Relaxed structures: Im-3m Na(100) on I4/mmm NbPd3(001)

4 cells of Na(100) on 5 of NbPd3(001), with [010] along [120]; the film is strained by +4.1% and +4.1% in the plane and −4.8% along its normal. The learned potential PET-MAD placed the film on the substrate, for up to three pairs of terminations. DFT then relaxed up to 6 Å on each side of the interface, with the rest of the substrate held and the rest of the film rigid, and the same atoms of each slab alone.

The interface (Na24Nb15Pd45), relaxed in r2SCAN+rVV10:
84
Lattice="3.8963 7.7926 0 -7.7926 3.8963 0 0 0 34.56" pbc="T T F"
Pd -0.002 0.004 6.857
Nb -1.948 1.952 6.917
Pd -3.898 3.9 6.857
Pd -0.002 3.9 6.857
Nb -5.844 5.848 6.917
Nb -1.948 5.848 6.917
Nb 1.949 5.848 6.917
Pd -3.898 7.797 6.857
Pd -0.002 7.797 6.857
Nb -1.948 9.745 6.917
Pd -3.895 1.949 8.832
Pd 0.002 1.949 8.832
Pd -5.843 3.897 8.831
Pd -1.947 3.897 8.831
Pd 1.949 3.897 8.831
Pd -3.895 5.846 8.832
Pd 0.002 5.846 8.832
Pd -1.947 7.793 8.831
Pd 1.949 7.793 8.831
Pd -3.895 9.742 8.832
Pd -1.948 1.95 10.834
Pd -5.844 5.846 10.834
Pd -1.948 5.846 10.834
Pd 1.948 5.846 10.834
Pd -1.948 9.742 10.834
Nb -0.004 0.002 10.871
Nb -3.9 3.898 10.871
Nb -0.004 3.898 10.871
Nb -3.9 7.795 10.871
Nb -0.004 7.795 10.871
Pd 0.001 1.95 12.817
Pd -3.897 1.951 12.82
Pd -5.847 3.898 12.82
Pd -1.951 3.896 12.818
Pd 1.947 3.9 12.818
Pd -3.898 5.846 12.812
Pd -0.004 5.847 12.817
Pd -1.949 7.794 12.82
Pd 1.946 7.794 12.813
Pd -3.899 9.742 12.82
Pd -3.897 3.919 14.837
Pd -0.002 3.898 14.831
Pd -3.898 7.774 14.837
Pd 0.016 7.79 14.837
Pd 3.877 7.799 14.837
Nb -1.946 1.939 14.87
Nb -5.836 5.847 14.872
Nb -1.959 5.845 14.872
Nb 1.944 5.857 14.871
Nb -1.949 9.742 14.857
Pd -3.891 1.959 16.699
Pd 0.012 1.952 16.718
Pd -5.855 3.902 16.707
Pd -1.95 3.886 16.714
Pd 1.948 3.91 16.713
Pd -0.014 5.844 16.718
Pd -1.939 7.791 16.707
Pd -3.904 9.733 16.7
Pd -3.897 5.846 16.789
Pd 1.947 7.795 16.786
Na -4.286 3.596 19.031
Na -1.808 5.529 18.997
Na 1.536 5.542 19.043
Na -5.976 6.165 18.998
Na -3.499 8.101 19.038
Na -0.142 8.115 18.994
Na -3.748 11.373 18.993
Na -1.528 2.26 19.051
Na -1.931 9.744 21.937
Na 0.021 3.896 21.974
Na -3.881 5.844 22.019
Na 1.963 7.79 22.013
Na -2.906 2.922 24.084
Na -6.803 4.87 24.084
Na -0.958 6.818 24.084
Na -4.854 8.766 24.084
Na 0.004 3.881 26.066
Na -3.892 5.829 26.066
Na 1.952 7.777 26.066
Na -1.944 9.725 26.066
Na -2.918 2.911 28.055
Na -6.814 4.859 28.055
Na -0.97 6.807 28.055
Na -4.866 8.755 28.055

The strained slab of Im-3m Na(100) alone (Na24), relaxed in r2SCAN+rVV10:
24
Lattice="3.8963 7.7926 0 -7.7926 3.8963 0 0 0 23.04" pbc="T T F"
Na 0.024 3.892 6.082
Na -3.877 5.838 6.081
Na 1.968 7.781 6.083
Na -1.931 9.73 6.083
Na -2.901 2.913 8.155
Na -6.801 4.863 8.158
Na -0.958 6.809 8.163
Na -4.85 8.755 8.165
Na 0.017 3.885 10.299
Na -3.879 5.83 10.299
Na 1.966 7.782 10.297
Na -1.928 9.733 10.298
Na -2.905 2.91 12.505
Na -6.802 4.858 12.505
Na -0.957 6.806 12.505
Na -4.854 8.754 12.505
Na 0.005 3.869 14.487
Na -3.892 5.817 14.487
Na 1.953 7.765 14.487
Na -1.943 9.714 14.487
Na -2.917 2.899 16.476
Na -6.814 4.847 16.476
Na -0.969 6.795 16.476
Na -4.865 8.744 16.476

The interface (Na24Nb15Pd45), relaxed in r2SCAN+rVV10:
84
Lattice="3.8963 7.7926 0 -7.7926 3.8963 0 0 0 34.56" pbc="T T F"
Pd -3.895 1.951 6.82
Pd 0.002 1.951 6.82
Pd -5.843 3.899 6.82
Pd -1.946 3.899 6.82
Pd 1.95 3.899 6.82
Pd -3.895 5.847 6.82
Pd 0.002 5.847 6.82
Pd -1.946 7.795 6.82
Pd 1.95 7.795 6.82
Pd -3.895 9.743 6.82
Pd -1.95 1.95 8.688
Nb -7.79 3.9 8.668
Nb -3.893 3.9 8.668
Nb 0.003 3.9 8.668
Pd -5.846 5.847 8.688
Pd -1.95 5.847 8.688
Pd 1.947 5.847 8.688
Nb -3.893 7.796 8.668
Nb 0.003 7.796 8.668
Pd -1.95 9.743 8.688
Pd -3.894 1.948 10.696
Pd 0.002 1.948 10.696
Pd -5.843 3.897 10.695
Pd -1.947 3.897 10.695
Pd -3.894 5.845 10.696
Pd 0.002 5.845 10.696
Pd -5.843 7.793 10.695
Pd -1.947 7.793 10.695
Pd 1.95 7.793 10.695
Pd -3.894 9.741 10.696
Nb -1.951 1.946 12.639
Nb -5.839 5.848 12.639
Nb -1.946 5.84 12.639
Nb 1.949 5.845 12.637
Nb -1.948 9.747 12.638
Pd -0.001 0.001 12.693
Pd -3.895 3.897 12.684
Pd 0.003 3.898 12.693
Pd -3.898 7.795 12.691
Pd 0.004 7.791 12.691
Pd 0.001 1.95 14.692
Pd -3.898 1.956 14.692
Pd -5.835 3.905 14.693
Pd -1.956 3.89 14.695
Pd 1.954 3.908 14.71
Pd -3.894 5.838 14.693
Pd 0.012 5.842 14.706
Pd -1.947 7.793 14.679
Pd 1.944 7.784 14.71
Pd -3.906 9.747 14.705
Nb -7.771 3.914 16.538
Nb -0.018 3.885 16.537
Nb -3.866 7.779 16.541
Nb -0.03 7.81 16.543
Nb -3.899 3.897 16.623
Pd -1.965 1.92 16.782
Pd -1.934 5.825 16.761
Pd -5.827 5.875 16.786
Pd -1.963 9.757 16.759
Pd 1.95 5.846 16.905
Na -1.606 3.269 19.337
Na 1.72 3.841 19.284
Na -3.466 5.954 19.284
Na -0.422 6.18 19.32
Na 2.16 7.878 19.273
Na -3.502 9.433 19.306
Na -0.456 9.647 19.294
Na -6.217 4.559 19.354
Na -3.922 3.927 22.247
Na -1.985 7.821 22.223
Na -0.034 1.984 22.262
Na 1.92 5.882 22.284
Na -1.006 4.904 24.392
Na -4.902 6.852 24.392
Na 0.942 8.8 24.392
Na -2.954 10.749 24.392
Na -0.044 1.967 26.373
Na -3.94 3.915 26.373
Na 1.905 5.863 26.373
Na -1.992 7.812 26.373
Na -1.018 4.893 28.363
Na -4.914 6.842 28.363
Na 0.931 8.79 28.363
Na -2.966 10.738 28.363
